Relaxed structures: P-3m1 Mg3Nb6O11(01-12) on P-4m2 InGaSb2(001) [zincblende (100)]

1 cell of Mg3Nb6O11(01-12) on 4 of InGaSb2(001), with [2-1-10] along [110]; the film is strained by +4.2% and −2.0% in the plane and −0.9% along its normal. The learned potential PET-MAD placed the film on the substrate, for up to three pairs of terminations. DFT then relaxed up to 6 Å on each side of the interface, with the rest of the substrate held and the rest of the film rigid, and the same atoms of each slab alone.

The strained slab of P-3m1 Mg3Nb6O11(01-12) alone (24 Mg, 48 Nb and 88 O atoms), relaxed in r2SCAN+rVV10:
160
Lattice="4.4447 4.4447 0 -8.8893 8.8893 0 0 0 38.4" pbc="T T F"
O -3.459 9.21 7.185
O 3.588 5.068 7.582
O 1.337 2.837 7.933
O -3.199 5.88 7.965
Nb -2.881 7.748 8.108
O -1.04 7.682 8.183
Nb 3.268 3.297 8.271
Nb -7.816 9.665 8.281
Mg -1.191 5.603 8.636
O -5.707 10.02 8.687
Nb -3.667 10.524 8.967
Mg -4.468 4.72 9.081
Mg 2.649 6.188 9.118
O -1.356 3.665 9.16
O 0.745 5.658 9.18
Nb -6.03 8.045 9.263
O -6.011 6.033 9.383
O -3.716 8.236 9.732
Nb 0.636 3.682 9.874
O 0.449 1.542 10.088
O 2.797 3.901 10.127
Nb -3.985 12.778 10.538
O -1.737 6.097 10.573
O 0.545 8.323 10.768
O -4.02 10.757 11.023
Nb -1.724 4.093 11.238
Nb 0.275 6.091 11.226
O -6.427 8.395 11.191
Mg -2.99 7.353 11.388
O 2.424 6.365 11.489
Mg -2.057 10.799 11.672
Nb 0.097 2.25 12.148
Nb 2.102 4.268 12.16
O -4.508 6.431 12.21
O -2.071 8.851 12.226
Mg -5.41 9.836 12.204
O 4.293 4.505 12.566
O 2.122 2.253 12.728
Nb -0.083 8.882 12.831
O -2.389 4.533 13.189
O -0.17 6.753 13.19
Nb -0.255 4.627 13.552
O -2.433 11.239 13.669
O -4.627 9.007 13.786
O -0.316 2.635 14.144
O 1.73 4.686 14.146
Nb -4.874 6.838 14.233
Nb -2.457 9.229 14.239
Mg -3.78 12.583 14.196
Mg 1.692 2.673 14.695
O -2.751 7.118 14.69
Nb -3.048 5.008 15.15
Mg 2.724 6.092 15.193
Nb -0.632 7.396 15.156
O -7.237 9.549 15.244
O -5.189 11.598 15.244
O -0.875 5.228 15.602
O 1.378 7.439 15.718
Nb -5.253 9.607 15.835
O -5.339 7.479 16.194
O -3.115 9.703 16.193
Nb -0.98 9.797 16.555
O 1.286 3.075 16.673
O 3.537 5.288 16.79
O -1.041 7.805 17.148
Mg -0.061 4.419 17.2
O -3.44 5.411 17.15
Nb -7.627 9.954 17.244
Nb -5.599 12.008 17.237
Mg 0.967 7.843 17.699
O -3.476 12.288 17.694
O -1.469 3.433 18.248
O 0.927 5.83 18.248
Mg -2.446 6.817 18.197
Nb -5.802 8.121 18.16
Nb -3.773 10.178 18.154
O -1.6 10.398 18.606
O -3.792 8.164 18.722
Nb 2.912 5.888 18.839
O 0.605 1.539 19.197
O 2.825 3.759 19.198
Nb -6.15 10.522 19.56
O 0.561 8.245 19.677
O -1.633 6.013 19.794
Nb -1.88 3.844 20.241
Nb 0.538 6.234 20.248
O -6.211 8.53 20.152
Mg -0.786 9.589 20.204
O -4.165 10.581 20.154
O 0.244 4.124 20.698
Mg -4.203 8.568 20.703
Nb -0.053 2.013 21.159
Nb 2.362 4.402 21.164
Mg -3.171 11.987 21.201
O -4.242 6.555 21.252
O -2.194 8.603 21.252
O 2.12 2.233 21.61
O 4.372 4.444 21.726
Nb -2.258 6.613 21.843
O -2.345 4.484 22.203
O -0.12 6.708 22.201
Nb 2.014 6.803 22.564
O -4.609 8.97 22.681
O -2.358 11.183 22.798
O -0.445 2.417 23.158
O 1.953 4.811 23.156
Nb -2.605 9.014 23.245
Mg -5.956 10.314 23.208
Nb -4.632 6.959 23.252
Mg 3.961 4.848 23.707
O -0.481 9.294 23.702
Mg 0.548 3.823 24.205
Nb -2.807 5.127 24.168
Nb -0.779 7.183 24.163
O -7.364 9.329 24.256
O -4.968 11.725 24.256
O 1.395 7.403 24.614
O -0.798 5.17 24.73
Nb -2.983 11.783 24.847
O -5.29 7.434 25.205
O -3.07 9.654 25.207
Nb -3.156 7.528 25.568
O 3.555 5.25 25.685
O 1.354 2.986 25.801
O -3.206 5.539 26.172
Mg 2.245 6.63 26.183
O -1.172 7.565 26.178
Nb -7.77 9.691 26.237
Nb -5.354 12.125 26.25
Mg -1.247 5.562 26.73
O -5.661 10.014 26.878
Mg -0.208 9.028 27.053
O 0.81 5.625 27.178
Nb -5.929 7.875 27.164
Nb -3.499 10.303 27.157
O -1.305 3.581 27.336
O -3.708 8.141 27.646
Nb 0.721 3.611 27.829
O -1.499 10.318 27.775
O 0.724 1.487 28.241
O 2.839 3.525 28.317
Nb -3.922 12.667 28.587
O -3.815 3.821 28.708
O -1.548 6.066 28.916
Nb 0.471 6.029 29.107
O -6.376 8.322 29.191
O -3.898 10.671 29.21
Mg -2.844 7.552 29.334
Mg -5.822 10.224 29.286
Nb -1.48 3.969 29.402
O 2.455 6.319 29.744
Mg -1.952 10.818 29.744
Nb 0.148 1.954 30.096
Nb 2.058 4.2 30.124
O -4.355 6.541 30.204
Nb -4.239 4.7 30.345
O -1.695 8.847 30.408
O 4.13 4.429 30.51
O 1.983 2.213 30.74
O -2.692 4.257 31.21

The interface (16 Ga, 16 In, 24 Mg, 48 Nb, 88 O and 32 Sb atoms), relaxed in r2SCAN+rVV10:
224
Lattice="4.4447 4.4447 0 -8.8893 8.8893 0 0 0 61.44" pbc="T T F"
In -0.002 0.01 6.555
In -4.447 4.455 6.555
Sb -0.004 2.684 6.706
Sb -0.002 6.226 6.704
Sb -4.448 7.128 6.706
Sb -4.446 10.67 6.704
Ga 2.219 2.226 8.249
Ga -2.226 6.671 8.249
Ga -2.228 2.229 8.25
Ga -6.673 6.673 8.25
Sb 2.245 4.449 9.777
Sb -2.244 4.451 9.778
Sb -6.689 8.895 9.778
Sb -2.199 8.893 9.777
In 0 0 11.476
In -4.445 4.445 11.476
In 0 4.445 11.476
In -4.445 8.889 11.476
Sb 0 2.222 13.183
Sb -4.445 6.667 13.183
Sb 0 6.667 13.183
Sb -4.445 11.112 13.183
Ga -2.222 2.222 14.67
Ga 2.222 2.222 14.67
Ga -6.667 6.667 14.67
Ga -2.222 6.667 14.67
Sb -2.222 4.445 16.156
Sb 2.222 4.445 16.156
Sb -6.667 8.889 16.156
Sb -2.222 8.889 16.156
In 0 0 17.864
In -4.445 4.445 17.864
In 0 4.445 17.864
In -4.445 8.889 17.864
Sb 0 2.222 19.571
Sb -4.445 6.667 19.571
Sb 0 6.667 19.571
Sb -4.445 11.112 19.571
Ga -2.222 2.222 21.058
Ga 2.222 2.222 21.058
Ga -6.667 6.667 21.058
Ga -2.222 6.667 21.058
Sb -2.222 4.445 22.544
Sb 2.222 4.445 22.544
Sb -6.667 8.889 22.544
Sb -2.222 8.889 22.544
In 0 0 24.252
In -4.445 4.445 24.252
In 0 4.445 24.252
In -4.445 8.889 24.252
Sb -4.415 6.687 25.932
Sb -4.519 11.097 25.927
Sb -0.056 2.242 25.962
Sb 0.006 6.643 25.991
Ga -2.25 10.996 27.303
Ga 2.157 2.236 27.437
Ga 2.22 6.618 27.535
Ga -2.225 6.74 27.494
Sb -7.033 8.807 28.756
Sb -1.808 8.97 28.938
Sb -2.454 4.44 28.956
Sb 2.531 4.375 29.074
In -4.502 9.046 29.857
In 0.052 4.372 30.234
O -0.05 2.01 30.98
Nb -8.64 9.035 31.145
O -2.124 6.784 31.459
O -4.296 4.52 31.783
O -4.476 11.665 31.778
Nb -2.238 4.765 31.908
Nb -0.261 6.998 31.976
O -6.981 9.125 32.079
Mg -3.424 8.059 32.193
O -2.52 2.672 32.367
Mg -6.978 7.153 32.448
Nb 1.58 5.035 32.679
Nb -0.433 2.894 32.758
Mg -5.851 10.582 32.807
O -4.974 7.141 32.992
O -2.506 9.609 32.989
O -0.728 0.735 33.188
O 1.587 3.012 33.26
Nb -4.963 5.185 33.631
O -2.839 5.271 33.919
O -0.63 7.476 33.922
Nb -0.728 5.342 34.205
O -7.362 7.53 34.441
O -5.101 9.772 34.491
O 1.287 5.397 34.715
O -0.775 3.336 34.777
Mg -8.732 8.906 34.831
Nb -5.356 7.59 34.981
Nb -2.946 9.985 34.985
Mg 1.239 3.399 35.321
O -3.215 7.853 35.398
O 1.173 1.411 35.943
Mg -2.186 2.362 35.861
O 3.213 3.461 35.947
Nb -3.494 5.741 35.89
Nb -1.099 8.134 35.9
O -1.31 5.953 36.283
O -3.53 3.721 36.433
Nb -5.729 10.355 36.553
O -5.816 8.227 36.913
O -3.591 10.451 36.912
Nb -5.902 6.101 37.274
O 0.809 3.823 37.392
O -1.385 1.592 37.509
Mg -0.538 5.167 37.919
O -3.917 6.159 37.869
O -1.518 8.554 37.867
Nb 0.786 1.813 37.962
Nb 2.813 3.867 37.956
Mg -3.955 4.147 38.418
O -8.397 8.592 38.413
Mg -2.923 7.565 38.915
Nb -6.278 8.87 38.879
Nb -4.25 10.926 38.873
O -1.946 4.182 38.966
O 0.451 6.578 38.967
O -6.521 6.702 39.325
O -4.269 8.912 39.441
Nb -2.01 2.191 39.558
O 0.128 2.287 39.916
O 2.348 4.508 39.917
Nb 2.263 2.381 40.278
O -4.361 4.548 40.396
O -2.11 6.761 40.513
Mg -5.707 5.893 40.923
O -6.688 9.279 40.871
O -4.642 11.329 40.873
Nb -2.357 4.592 40.96
Nb 0.061 6.983 40.966
O -0.233 4.872 41.417
Mg -4.68 9.316 41.422
Nb -0.53 2.762 41.877
Nb 1.886 5.15 41.883
Mg -8.092 8.291 41.92
O -4.719 7.303 41.971
O -2.671 9.352 41.971
O 1.643 2.982 42.329
O -0.55 0.748 42.445
Nb -2.735 7.361 42.562
O -2.822 5.233 42.921
O -0.597 7.457 42.92
Nb -2.907 3.106 43.282
O -5.086 9.718 43.4
O -7.28 7.487 43.517
O -0.922 3.165 43.877
O 1.476 5.559 43.875
Mg -6.433 11.062 43.927
Nb -5.109 7.708 43.97
Nb -3.082 9.762 43.964
Mg -0.96 1.152 44.426
O -5.403 5.597 44.421
Mg 0.072 4.571 44.924
Nb -3.284 5.876 44.887
Nb -1.255 7.932 44.881
O 1.048 1.188 44.975
O 3.445 3.584 44.975
O -3.527 3.707 45.333
O -1.275 5.918 45.449
Nb -7.905 8.086 45.566
O -5.767 8.182 45.924
O -3.547 10.403 45.925
Nb -3.632 8.276 46.287
O -1.366 1.554 46.404
O 0.885 3.767 46.521
Mg -2.713 2.898 46.931
O -3.693 6.285 46.879
O -1.647 8.335 46.881
Nb 0.638 1.598 46.968
Nb 3.055 3.988 46.975
Mg -1.685 6.322 47.43
O -6.128 10.767 47.425
Mg -5.098 5.296 47.928
Nb -6.425 8.657 47.886
Nb -4.009 11.045 47.891
O -1.725 4.309 47.979
O 0.323 6.357 47.979
O -4.252 8.877 48.337
O -6.445 6.643 48.453
Nb 0.259 4.367 48.57
O 0.172 2.238 48.929
O 2.397 4.463 48.928
Nb 0.087 0.112 49.291
O -2.091 6.724 49.408
O -4.293 4.459 49.523
Mg -3.402 8.103 49.906
O -6.819 9.038 49.901
O -4.407 11.458 49.895
Nb -2.112 4.709 49.973
Nb -0.083 6.72 49.96
Mg -6.894 7.036 50.453
O -2.419 2.599 50.6
Mg -5.855 10.502 50.776
Nb -0.257 2.888 50.88
Nb 1.758 4.904 50.886
O -4.837 7.099 50.9
O -2.507 9.499 51.059
O -0.465 0.725 51.369
O 1.744 2.902 51.498
Nb -4.926 5.084 51.552
O -2.807 4.999 52.04
O -0.478 7.405 51.964
Nb -0.679 5.251 52.31
O -5.017 9.74 52.431
O -7.195 7.54 52.638
Nb -5.175 7.503 52.83
O -0.655 3.256 52.932
O 1.312 5.351 52.914
Mg -2.579 2.808 53.009
Mg -8.491 9.026 53.056
Nb -2.681 9.887 53.125
Mg 1.291 3.403 53.466
O -3.191 7.793 53.467
Nb -3.589 5.673 53.847
Nb -1.054 7.872 53.818
O 3.332 3.57 53.927
O -7.341 10.321 54.131
Nb -5.441 10.618 54.068
O -1.517 5.903 54.233
O -3.663 3.686 54.463
O -3.894 10.175 54.933
